Relaxed point defects in MgAl2B28 (P1)

Each is one defect in a periodic cell, named by the atoms that it adds and removes. Nearby atoms may have rearranged, and its site needn't be the most stable one. Unless it was free, the lattice is the bulk crystal's, which may come from another functional.

One B vacancy (Al12B167Mg6, charge -2, atomic moments summing to 0.5 μB), loosely relaxed in r2SCAN:
185
Lattice="-4.791 3.2463 -10.1653 4.977 -3.421 -10.1658 -11.7068 -6.6665 0.0016" pbc="T T T"
Mg 0.191 -0.179 -20.13
B -1.665 -1.478 -19.709
B -3.077 -2.49 -19.377
B -5.908 -3.934 -18.466
B -7.349 -4.995 -18.137
B -1.209 -0.983 -18.054
B -5.578 -2.19 -18.046
B -3.822 -2.086 -17.786
B -11.886 -6.341 -17.496
Mg -9.301 -6.415 -17.389
B -4.683 -3.516 -17.219
B 0.364 -1.335 -17.193
B -1.993 0.373 -17.25
B -8.792 -3.98 -17.135
B -2.623 -1.201 -16.865
B -1.183 -2.254 -16.807
Al -6.838 -3.978 -16.373
B -11.162 -6.806 -15.911
B -5.442 -5.782 -15.925
B -4.948 -4.075 -15.586
B -6.944 -6.729 -15.543
B -9.071 -4.513 -15.487
B -7.189 -1.794 -15.497
B -0.02 -1.75 -15.493
B -2.38 0.005 -15.548
B -1.844 -1.695 -15.243
B -9.952 -5.975 -14.971
B -8.192 -5.861 -14.683
B -10.647 -4.3 -14.671
B -3.477 -4.343 -14.69
B -0.786 -0.346 -14.748
B -3.666 0.792 -14.685
B -6.416 -3.059 -14.581
B 0.732 -3.052 -14.573
B -7.831 -4.122 -14.252
B -0.68 -4.123 -14.264
B -9.349 -3.157 -14.25
B -2.205 -3.166 -14.277
Al -12.678 -4.785 -13.791
Al -5.485 -4.676 -13.668
B -9.185 -6.503 -13.36
B -10.682 -5.575 -13.364
B -3.524 -5.609 -13.375
Al -2.423 -0.63 -13.366
B -4.64 0.157 -13.347
Al -7.023 -7.354 -13.249
B -4.969 -6.634 -13.032
B -7.891 -5.322 -12.965
B -3.21 -3.849 -12.968
B -0.392 0.042 -13.015
B -3.355 1.345 -12.96
B -10.351 -3.836 -12.944
B -6.007 -2.6 -12.938
B 1.15 -2.598 -12.939
B -8.589 -3.688 -12.685
B -1.447 -3.691 -12.699
B -9.466 -7.982 -12.394
B -4.923 -1.314 -12.394
B -9.464 -5.161 -12.138
B -2.314 -5.173 -12.143
B -11.59 -3.011 -12.11
B -4.438 -3.004 -12.115
B 2.716 -3.008 -12.113
B -6.765 -1.196 -12.142
B 0.4 -1.194 -12.141
B -1.839 1.003 -12.056
B -4.925 1.504 -12.134
B -6.394 -5.659 -12.046
B -7.358 -2.842 -11.758
B -0.209 -2.838 -11.765
B -13.105 -3.947 -11.706
B -5.947 -3.933 -11.678
B 1.202 -3.93 -11.678
B -10.164 -7.387 -10.872
B -3.012 -7.393 -10.881
B -5.623 -0.716 -10.869
B -8.74 -8.488 -10.781
B -11.362 -1.823 -10.784
B -4.198 -1.818 -10.787
B -4.53 -8.329 -10.452
B -9.737 -5.693 -10.527
B -2.583 -5.694 -10.526
B -7.142 -1.658 -10.451
B 0.022 -1.659 -10.457
B -5.197 0.978 -10.525
B -6.667 -6.166 -10.418
B -11.965 -3.474 -10.421
B -4.8 -3.463 -10.416
B 2.357 -3.466 -10.421
B -9.281 0.494 -10.419
B -2.113 0.49 -10.427
B -13.779 -3.361 -10.155
Mg -9.379 -3.411 -10.217
Mg -2.199 -3.401 -10.212
B -6.616 -3.348 -10.146
B 0.54 -3.35 -10.146
B -10.137 -0.953 -9.855
B -2.969 -0.955 -9.862
B -7.521 -7.612 -9.842
B -5.76 -7.468 -9.599
B -1.103 -5.958 -9.597
B -8.257 -5.95 -9.591
B -12.734 -2.049 -9.631
B -5.57 -2.035 -9.628
B 1.587 -2.032 -9.635
B -8.376 -0.818 -9.602
B -1.209 -0.823 -9.607
B -3.703 0.706 -9.599
B -11.174 -4.72 -9.539
B -4.011 -4.716 -9.535
B -12.591 -5.742 -9.213
B -5.446 -5.721 -9.213
B -14.107 -4.822 -9.226
B -6.962 -4.803 -9.228
B 0.198 -4.815 -9.227
Al -3.436 -6.564 -8.899
Al -6.004 0.152 -8.86
Al -10.526 -6.52 -8.848
B -8.274 -7.164 -8.281
B -9.37 -1.465 -8.254
B -2.198 -1.468 -8.256
B -3.709 -0.519 -8.308
B -6.751 -8.131 -8.235
B -5.153 -1.567 -7.966
B 2.007 -1.569 -7.997
B -5.492 -6.957 -7.88
B -7.95 -5.42 -7.887
B -10.749 -4.25 -7.885
B -3.585 -4.244 -7.888
B -8.094 -0.304 -7.889
B -0.912 -0.317 -7.887
B -3.388 1.214 -7.881
B -13.339 -5.334 -7.628
B -6.194 -5.317 -7.625
Mg -7.043 -2.98 -7.307
Mg 0.204 -2.991 -7.275
B -9.728 -2.912 -7.318
B -2.561 -2.907 -7.319
B -11.535 -2.849 -7.069
B -4.366 -2.84 -7.066
B -2.481 -0.1 -7.056
B -7.069 -6.745 -7.033
B -9.182 -4.586 -7.031
B -2.021 -4.583 -7.032
B -6.614 -0.568 -6.966
B 0.596 -0.574 -6.964
B -12.135 -4.479 -6.698
B -4.978 -4.469 -6.698
B -10.679 -5.539 -6.646
B -3.537 -5.515 -6.647
Al -4.637 -0.45 -6.24
Al -9.066 -7.667 -6.095
B -3.256 -2.351 -5.76
B -8.97 -3.416 -5.719
B -1.805 -3.406 -5.724
B -4.754 -3.304 -5.375
B -2.768 -0.653 -5.422
B -7.249 -6.951 -5.333
B -9.565 -5.058 -5.346
B -6.885 -1.108 -5.332
B 0.27 -1.1 -5.33
B -11.377 -4.982 -5.098
B -4.217 -4.972 -5.088
B -7.75 -2.578 -4.79
B -0.607 -2.561 -4.784
B -10.321 -3.649 -4.554
B -3.155 -3.637 -4.551
B -6.006 -2.451 -4.518
B -1.299 -0.91 -4.521
B -8.762 -6.305 -4.448
B -10.213 -7.366 -4.084
B -11.723 -6.409 -4.101
Al -3.297 -1.236 -3.497
B -6.996 -3.095 -3.189
B -1.347 -2.174 -3.202
Al -4.843 -3.924 -3.098
B -2.793 -3.203 -2.864
B -8.369 -5.882 -2.775
B -5.718 -1.901 -2.8
B -1.031 -0.422 -2.798
B -10.97 -6.934 -2.519
B -7.286 -4.576 -2.232
B -9.131 -4.457 -1.985
B -4.221 -2.237 -1.882
B -9.733 -6.097 -1.597

One interstitial Mg atom (Al12B168Mg7, charge +1, atomic moments summing to 0.5 μB), loosely relaxed in r2SCAN:
187
Lattice="-4.791 3.2463 -10.1653 4.977 -3.421 -10.1658 -11.7068 -6.6665 0.0016" pbc="T T T"
B -1.664 -1.462 -19.734
B -3.091 -2.466 -19.402
B -5.906 -3.92 -18.489
B -7.337 -4.976 -18.165
B -5.586 -2.175 -18.07
B -1.23 -0.989 -18.089
B -3.833 -2.065 -17.814
Mg -9.248 -6.292 -17.647
B -11.906 -6.317 -17.518
B -2.002 0.415 -17.266
B -8.792 -3.969 -17.163
B -4.691 -3.497 -17.238
B 0.334 -1.327 -17.236
B -2.617 -1.215 -16.894
B -1.179 -2.263 -16.849
Al -6.843 -3.994 -16.376
B -12.594 -5.763 -15.954
B -11.146 -6.823 -15.92
B -5.442 -5.776 -15.939
B -4.948 -4.054 -15.61
B -2.389 -0.055 -15.571
B -6.943 -6.72 -15.542
B -9.062 -4.526 -15.517
B -7.199 -1.791 -15.525
B -0.047 -1.781 -15.537
B -1.859 -1.719 -15.289
B -9.929 -5.977 -14.978
Mg -8.858 -8.493 -14.832
B -8.176 -5.877 -14.695
B -10.641 -4.317 -14.718
B -3.485 -4.316 -14.707
B -0.799 -0.382 -14.744
B -3.642 0.793 -14.716
B 0.729 -3.051 -14.609
B -6.422 -3.042 -14.606
B -7.84 -4.128 -14.275
B -0.686 -4.106 -14.283
B -9.363 -3.162 -14.29
B -2.207 -3.146 -14.293
Al -12.625 -4.654 -13.689
Al -5.555 -4.705 -13.743
B -9.177 -6.51 -13.364
B -10.685 -5.591 -13.4
B -3.513 -5.566 -13.394
B -4.634 0.162 -13.386
Al -2.488 -0.67 -13.279
B -4.916 -6.564 -13.075
B -0.437 0.05 -13.061
B -7.874 -5.364 -12.993
B -10.373 -3.84 -12.992
B -3.208 -3.822 -12.988
B -6.003 -2.593 -12.967
B -3.357 1.357 -12.997
B 1.112 -2.595 -12.947
B -8.595 -3.706 -12.717
B -1.449 -3.675 -12.719
B -9.531 -7.963 -12.429
B -4.918 -1.306 -12.425
Al -6.523 -7.626 -12.216
B -9.471 -5.168 -12.168
B -2.307 -5.147 -12.17
B -6.768 -1.189 -12.174
B 0.357 -1.19 -12.161
B -4.93 1.514 -12.172
B -6.381 -5.557 -12.058
B -11.607 -2.995 -12.143
B -4.431 -2.985 -12.139
B 2.698 -2.997 -12.149
B -1.863 1.031 -12.077
B -7.364 -2.828 -11.789
B -0.235 -2.833 -11.774
B -13.121 -3.92 -11.706
B -5.936 -3.899 -11.704
B 1.192 -3.927 -11.704
B -10.197 -7.369 -10.904
B -3.006 -7.361 -10.895
B -5.623 -0.703 -10.911
B -8.768 -8.471 -10.836
B -11.36 -1.804 -10.814
B -4.199 -1.796 -10.813
B -9.756 -5.68 -10.555
B -2.584 -5.673 -10.56
B -5.205 0.985 -10.56
B -4.524 -8.296 -10.481
B -7.141 -1.638 -10.481
B -0.004 -1.647 -10.474
B -6.66 -6.12 -10.43
B -11.973 -3.45 -10.444
B 2.35 -3.452 -10.448
B -4.799 -3.439 -10.441
B -9.288 0.507 -10.443
B -2.128 0.519 -10.448
Mg -2.23 -3.383 -10.258
Mg -9.366 -3.396 -10.25
B -13.796 -3.325 -10.179
B -6.619 -3.326 -10.173
B 0.523 -3.341 -10.172
Mg -4.798 3.196 -10.14
B -7.529 -7.594 -9.897
B -10.136 -0.94 -9.879
B -2.983 -0.928 -9.882
B -12.73 -2.017 -9.654
B -5.572 -2.022 -9.66
B 1.577 -2.028 -9.663
B -5.756 -7.452 -9.626
B -8.27 -5.931 -9.628
B -1.106 -5.943 -9.623
B -11.185 -4.696 -9.565
B -4.019 -4.696 -9.566
B -8.377 -0.799 -9.627
B -1.227 -0.794 -9.626
B -3.723 0.727 -9.629
B -14.133 -4.792 -9.253
B -6.963 -4.784 -9.252
B 0.189 -4.799 -9.251
B -12.608 -5.705 -9.239
B -5.432 -5.705 -9.231
Al -10.578 -6.522 -8.907
Al -3.352 -6.482 -8.878
Al -6.065 0.11 -8.939
B -6.755 -8.112 -8.293
B -8.275 -7.16 -8.335
B -9.371 -1.45 -8.276
B -2.215 -1.443 -8.281
B -3.735 -0.492 -8.329
B -5.162 -1.558 -8.006
B 2.003 -1.557 -8.009
B -5.477 -6.944 -7.912
B -7.951 -5.418 -7.913
B -10.745 -4.23 -7.923
B -3.591 -4.229 -7.915
B -8.106 -0.284 -7.91
B -0.939 -0.281 -7.917
B -3.413 1.249 -7.915
B -6.195 -5.306 -7.653
B -13.364 -5.302 -7.646
Mg 0.125 -2.972 -7.352
Mg -7.067 -2.963 -7.322
B -9.731 -2.898 -7.343
B -2.565 -2.893 -7.348
B -7.05 -6.744 -7.084
B -9.187 -4.571 -7.057
B -2.029 -4.573 -7.059
B -11.533 -2.835 -7.08
B -4.374 -2.83 -7.099
B -2.509 -0.074 -7.09
B 0.545 -0.56 -7.007
B -6.623 -0.55 -7.004
B -10.701 -5.501 -6.674
B -3.547 -5.504 -6.671
B -12.137 -4.452 -6.717
B -4.987 -4.456 -6.722
Al -4.684 -0.558 -6.253
Al -9.204 -7.179 -6.247
B -3.252 -2.352 -5.789
B -8.984 -3.403 -5.727
B -1.807 -3.411 -5.749
B -7.319 -7.309 -5.454
B -2.774 -0.648 -5.451
B -4.76 -3.291 -5.403
B -6.893 -1.087 -5.36
B 0.273 -1.122 -5.371
B -9.57 -5.03 -5.349
B -11.378 -4.974 -5.107
B -4.229 -4.965 -5.114
B -7.754 -2.551 -4.816
B -0.592 -2.587 -4.823
B -3.162 -3.634 -4.575
B -1.291 -0.939 -4.558
B -10.361 -3.634 -4.536
B -6.004 -2.43 -4.547
B -8.79 -6.302 -4.443
B -11.728 -6.432 -4.176
B -10.21 -7.371 -4.134
Al -3.322 -1.278 -3.51
B -6.989 -3.067 -3.218
B -1.351 -2.178 -3.236
Al -4.847 -3.929 -3.111
B -2.794 -3.203 -2.89
B -8.379 -5.829 -2.811
B -5.709 -1.885 -2.826
B -1.04 -0.421 -2.841
B -10.988 -6.923 -2.578
B -7.279 -4.546 -2.26
B -9.104 -4.409 -2.01
B -4.223 -2.233 -1.9
B -9.746 -6.064 -1.637

One interstitial Al atom (Al13B168Mg6, charge +1), loosely relaxed in r2SCAN:
187
Lattice="-4.791 3.2463 -10.1653 4.977 -3.421 -10.1658 -11.7068 -6.6665 0.0016" pbc="T T T"
B -1.648 -1.465 -19.705
B -3.078 -2.474 -19.378
B -5.903 -3.926 -18.461
B -7.331 -4.987 -18.133
B -1.206 -0.997 -18.063
B -5.576 -2.184 -18.042
B -3.821 -2.076 -17.789
B -11.897 -6.332 -17.479
Mg -9.214 -6.385 -17.425
B -4.678 -3.509 -17.214
B 0.352 -1.337 -17.193
B -1.992 0.395 -17.221
B -8.785 -3.981 -17.136
B -2.593 -1.231 -16.877
B -1.161 -2.277 -16.826
Al -6.832 -3.969 -16.375
B -11.148 -6.832 -15.87
B -12.59 -5.79 -15.906
B -5.43 -5.785 -15.924
B -4.945 -4.075 -15.585
B -6.932 -6.729 -15.537
B -9.062 -4.521 -15.494
B -7.189 -1.794 -15.498
B -0.024 -1.797 -15.486
B -2.385 -0.088 -15.513
B -1.825 -1.751 -15.288
B -9.924 -5.982 -14.948
B -8.176 -5.865 -14.682
B -3.478 -4.383 -14.713
B -10.63 -4.329 -14.674
B -0.793 -0.397 -14.677
B -3.636 0.765 -14.653
B -6.416 -3.057 -14.581
B 0.754 -3.07 -14.587
B -7.831 -4.12 -14.259
B -0.668 -4.146 -14.273
B -9.352 -3.16 -14.263
B -2.185 -3.247 -14.341
Al -12.692 -4.716 -13.692
Al -5.512 -4.698 -13.679
Al -3.2 -1.435 -13.592
B -9.155 -6.497 -13.352
B -10.655 -5.575 -13.361
B -3.529 -5.605 -13.378
Al -7.011 -7.346 -13.253
B -4.664 0.175 -13.339
B -0.341 0.092 -13.058
B -4.965 -6.625 -13.025
B -7.879 -5.315 -12.962
B -10.354 -3.833 -12.957
B -3.203 -3.846 -12.993
B 1.175 -2.602 -12.955
B -6.06 -2.612 -12.933
B -3.318 1.316 -12.944
B -8.598 -3.689 -12.691
B -1.434 -3.711 -12.715
B -9.432 -7.981 -12.394
B -5.031 -1.312 -12.384
B 0.483 -1.172 -12.164
B -9.451 -5.159 -12.139
B -2.311 -5.155 -12.137
B -11.578 -2.993 -12.106
B -4.457 -2.987 -12.124
B 2.725 -3.009 -12.112
B -6.807 -1.205 -12.137
B -4.914 1.494 -12.129
B -6.388 -5.66 -12.039
B -1.831 1.104 -12.026
B -0.193 -2.849 -11.782
Al -1.659 -0.97 -11.818
B -13.083 -3.908 -11.669
B -5.957 -3.936 -11.683
B 1.213 -3.939 -11.682
B -7.388 -2.849 -11.743
B -10.138 -7.373 -10.859
B -3.002 -7.379 -10.88
B -5.646 -0.712 -10.867
B -8.737 -8.486 -10.778
B -11.347 -1.805 -10.781
B -4.226 -1.813 -10.781
B -9.731 -5.686 -10.528
B -2.589 -5.694 -10.532
B 0.049 -1.651 -10.453
B -5.205 0.983 -10.517
B -4.52 -8.312 -10.448
B -6.667 -6.172 -10.415
B -4.792 -3.459 -10.419
B 2.351 -3.466 -10.412
B -11.947 -3.446 -10.408
B -7.158 -1.66 -10.445
B -9.278 0.502 -10.42
B -2.114 0.576 -10.379
Mg -6.742 -10.069 -10.204
Mg -9.38 -3.388 -10.231
B 0.536 -3.346 -10.151
B -6.628 -3.357 -10.147
B -13.765 -3.33 -10.139
Mg -2.098 -3.565 -9.904
B -10.132 -0.94 -9.852
B -2.992 -0.931 -9.851
B -7.513 -7.621 -9.848
B -5.755 -7.477 -9.595
B -8.252 -5.959 -9.59
B -1.101 -5.956 -9.596
B -12.718 -2.028 -9.625
B -5.58 -2.044 -9.63
B 1.597 -2.032 -9.616
B -8.379 -0.81 -9.597
B -1.206 -0.789 -9.583
B -3.72 0.737 -9.589
B -11.168 -4.709 -9.534
B -4.027 -4.721 -9.541
B -12.579 -5.707 -9.187
B -5.449 -5.725 -9.204
B -14.112 -4.781 -9.205
B -6.961 -4.812 -9.221
B 0.197 -4.808 -9.226
Al -3.44 -6.569 -8.903
Al -6.042 0.122 -8.883
Al -10.482 -6.481 -8.831
B -8.26 -7.184 -8.291
B -2.204 -1.455 -8.257
B -3.723 -0.501 -8.301
B -6.747 -8.13 -8.243
B -9.368 -1.456 -8.25
B -5.155 -1.568 -7.978
B 2.002 -1.574 -7.964
B -5.482 -6.964 -7.877
B -7.943 -5.438 -7.873
B -10.74 -4.246 -7.88
B -3.591 -4.247 -7.887
B -8.092 -0.295 -7.887
B -0.915 -0.292 -7.877
B -3.393 1.24 -7.878
B -13.343 -5.318 -7.614
B -6.191 -5.325 -7.617
Mg -7.03 -2.99 -7.318
B -9.715 -2.909 -7.315
B -2.564 -2.905 -7.32
Mg 0.197 -3.005 -7.172
B -11.523 -2.846 -7.067
B -4.369 -2.843 -7.07
B -2.491 -0.093 -7.053
B -7.045 -6.759 -7.039
B -9.179 -4.59 -7.026
B -2.02 -4.581 -7.03
B -6.601 -0.58 -6.983
B 0.558 -0.574 -6.969
B -12.134 -4.473 -6.687
B -4.977 -4.474 -6.698
B -10.698 -5.522 -6.634
B -3.535 -5.518 -6.65
Al -9.19 -7.224 -6.191
Al -4.644 -0.54 -6.219
B -3.253 -2.355 -5.761
B -8.96 -3.427 -5.718
B -1.808 -3.408 -5.72
B -7.306 -7.317 -5.409
B -4.755 -3.317 -5.377
B -6.884 -1.143 -5.352
B -2.764 -0.648 -5.423
B -9.558 -5.053 -5.324
B 0.278 -1.114 -5.318
B -11.379 -4.98 -5.08
B -4.216 -4.977 -5.094
B -7.745 -2.605 -4.793
B -0.605 -2.557 -4.784
B -10.31 -3.648 -4.545
B -3.16 -3.641 -4.549
B -6.005 -2.471 -4.524
B -1.298 -0.905 -4.517
B -8.781 -6.306 -4.404
B -10.201 -7.388 -4.075
B -11.725 -6.418 -4.091
Al -3.305 -1.268 -3.513
B -6.998 -3.095 -3.191
B -1.356 -2.174 -3.204
Al -4.855 -3.943 -3.088
B -2.808 -3.207 -2.861
B -8.361 -5.849 -2.765
B -5.716 -1.911 -2.804
B -1.025 -0.428 -2.792
B -10.958 -6.951 -2.52
B -7.276 -4.562 -2.229
B -9.126 -4.441 -1.977
B -4.222 -2.234 -1.884
B -9.72 -6.082 -1.589

One interstitial Al atom (Al13B168Mg6, charge -1), loosely relaxed in r2SCAN:
187
Lattice="-4.791 3.2463 -10.1653 4.977 -3.421 -10.1658 -11.7068 -6.6665 0.0016" pbc="T T T"
B -1.672 -1.471 -19.728
B -3.089 -2.482 -19.388
B -5.904 -3.933 -18.473
B -7.351 -4.996 -18.148
B -5.58 -2.184 -18.061
B -1.23 -1.001 -18.077
B -3.827 -2.081 -17.803
B -11.909 -6.328 -17.515
Mg -9.172 -6.431 -17.36
B -2.006 0.403 -17.25
B -8.793 -4.004 -17.16
B -4.69 -3.511 -17.225
B 0.346 -1.327 -17.226
B -2.614 -1.23 -16.875
B -1.165 -2.271 -16.844
Al -6.843 -3.997 -16.359
B -11.155 -6.836 -15.898
B -12.601 -5.781 -15.945
B -5.44 -5.792 -15.927
B -4.948 -4.067 -15.595
B -2.393 -0.078 -15.552
B -6.943 -6.76 -15.53
B -9.065 -4.546 -15.505
B -7.196 -1.809 -15.518
B -0.039 -1.8 -15.526
B -1.849 -1.744 -15.274
B -9.95 -5.98 -14.967
B -8.189 -5.917 -14.674
B -10.641 -4.322 -14.698
B -3.475 -4.331 -14.689
B -0.801 -0.393 -14.734
B -3.642 0.763 -14.698
B -6.414 -3.058 -14.591
B 0.745 -3.053 -14.602
B -7.844 -4.145 -14.271
B -0.682 -4.133 -14.282
B -9.358 -3.169 -14.294
B -2.195 -3.155 -14.291
Al -12.677 -4.716 -13.714
Al -5.534 -4.707 -13.706
Al -7.787 -8.166 -13.574
B -9.214 -6.497 -13.361
B -10.7 -5.583 -13.389
B -3.507 -5.569 -13.378
B -4.646 0.147 -13.362
Al -2.473 -0.754 -13.196
B -4.902 -6.573 -13.079
B -7.876 -5.353 -12.973
B -10.362 -3.834 -12.979
B -3.199 -3.823 -12.973
B -0.433 0.047 -13.045
B -3.352 1.331 -12.987
B -6.009 -2.591 -12.95
B 1.086 -2.615 -12.949
B -8.595 -3.711 -12.717
B -1.443 -3.705 -12.716
B -9.599 -7.97 -12.395
B -4.945 -1.293 -12.412
B -9.469 -5.167 -12.155
B -2.306 -5.161 -12.164
B -6.789 -1.191 -12.153
B 0.336 -1.197 -12.152
B -4.933 1.512 -12.163
B -11.593 -2.993 -12.129
B -4.435 -2.978 -12.124
B 2.688 -2.974 -12.142
B -1.856 1.024 -12.06
B -6.397 -5.554 -12.05
Al -6.231 -7.629 -11.857
B -7.372 -2.833 -11.778
B -0.24 -2.846 -11.766
B -13.1 -3.93 -11.708
B -5.936 -3.901 -11.687
B 1.197 -3.93 -11.715
B -10.219 -7.373 -10.876
B -3.004 -7.369 -10.875
B -5.645 -0.706 -10.892
B -8.794 -8.471 -10.792
B -11.369 -1.809 -10.796
B -4.218 -1.794 -10.8
B -4.522 -8.321 -10.473
B -9.766 -5.675 -10.536
B -2.587 -5.681 -10.546
B -7.157 -1.65 -10.462
B -0.019 -1.663 -10.464
B -5.216 0.98 -10.55
B -6.674 -6.091 -10.402
B -11.976 -3.454 -10.431
B 2.352 -3.454 -10.442
B -4.808 -3.437 -10.428
B -9.281 0.499 -10.437
B -2.125 0.506 -10.442
Mg -9.385 -3.378 -10.285
Mg -2.257 -3.369 -10.315
B 0.521 -3.358 -10.167
B -13.793 -3.345 -10.172
B -6.629 -3.329 -10.159
Mg -4.768 3.14 -10.043
B -7.561 -7.596 -9.864
B -10.139 -0.946 -9.867
B -2.99 -0.934 -9.874
B -5.778 -7.459 -9.608
B -1.104 -5.953 -9.612
B -8.28 -5.926 -9.606
B -11.184 -4.703 -9.557
B -4.024 -4.701 -9.557
B -12.738 -2.025 -9.634
B -5.582 -2.02 -9.643
B 1.559 -2.038 -9.646
B -8.385 -0.813 -9.613
B -1.237 -0.813 -9.617
B -3.723 0.717 -9.618
B -12.611 -5.723 -9.231
B -5.43 -5.71 -9.21
B -14.127 -4.806 -9.248
B -6.962 -4.782 -9.229
B 0.193 -4.81 -9.243
Al -10.569 -6.512 -8.878
Al -6.031 0.125 -8.897
Al -3.309 -6.454 -8.831
B -6.768 -8.121 -8.275
B -8.284 -7.162 -8.312
B -9.372 -1.461 -8.262
B -2.223 -1.455 -8.27
B -3.734 -0.501 -8.315
B -5.163 -1.569 -7.986
B 1.986 -1.569 -7.998
B -5.473 -6.962 -7.904
B -7.947 -5.42 -7.898
B -10.738 -4.241 -7.911
B -3.59 -4.245 -7.902
B -8.1 -0.296 -7.899
B -0.943 -0.295 -7.909
B -3.4 1.245 -7.902
B -13.353 -5.322 -7.643
B -6.189 -5.321 -7.636
Mg -7.04 -2.968 -7.262
Mg 0.115 -2.999 -7.321
B -9.721 -2.909 -7.333
B -2.566 -2.908 -7.343
B -7.054 -6.757 -7.073
B -2.022 -4.58 -7.054
B -11.524 -2.85 -7.073
B -4.372 -2.846 -7.08
B -2.511 -0.084 -7.07
B -9.176 -4.578 -7.047
B -6.616 -0.567 -6.992
B 0.547 -0.584 -7.006
B -10.686 -5.524 -6.676
B -3.535 -5.522 -6.664
B -12.122 -4.477 -6.726
B -4.979 -4.478 -6.702
Al -9.218 -7.256 -6.211
Al -4.666 -0.553 -6.222
B -3.26 -2.368 -5.779
B -8.977 -3.412 -5.719
B -1.813 -3.424 -5.732
B -7.317 -7.313 -5.445
B -4.759 -3.321 -5.381
B 0.273 -1.141 -5.364
B -2.769 -0.646 -5.44
B -9.557 -5.047 -5.342
B -6.883 -1.115 -5.345
B -11.358 -4.995 -5.134
B -4.22 -4.992 -5.101
B -7.746 -2.566 -4.799
B -0.59 -2.602 -4.805
B -3.167 -3.646 -4.564
B -1.308 -0.964 -4.562
B -10.33 -3.645 -4.531
B -5.994 -2.468 -4.525
B -8.77 -6.313 -4.44
B -11.721 -6.488 -4.196
B -10.197 -7.399 -4.121
Al -3.398 -1.329 -3.573
B -6.977 -3.092 -3.197
B -1.368 -2.156 -3.232
Al -4.802 -4 -2.998
B -2.784 -3.193 -2.876
B -8.348 -5.845 -2.804
B -5.702 -1.903 -2.82
B -1.028 -0.409 -2.849
B -10.963 -6.956 -2.561
B -7.276 -4.544 -2.246
B -9.06 -4.419 -2.009
B -4.21 -2.224 -1.883
B -9.72 -6.1 -1.636
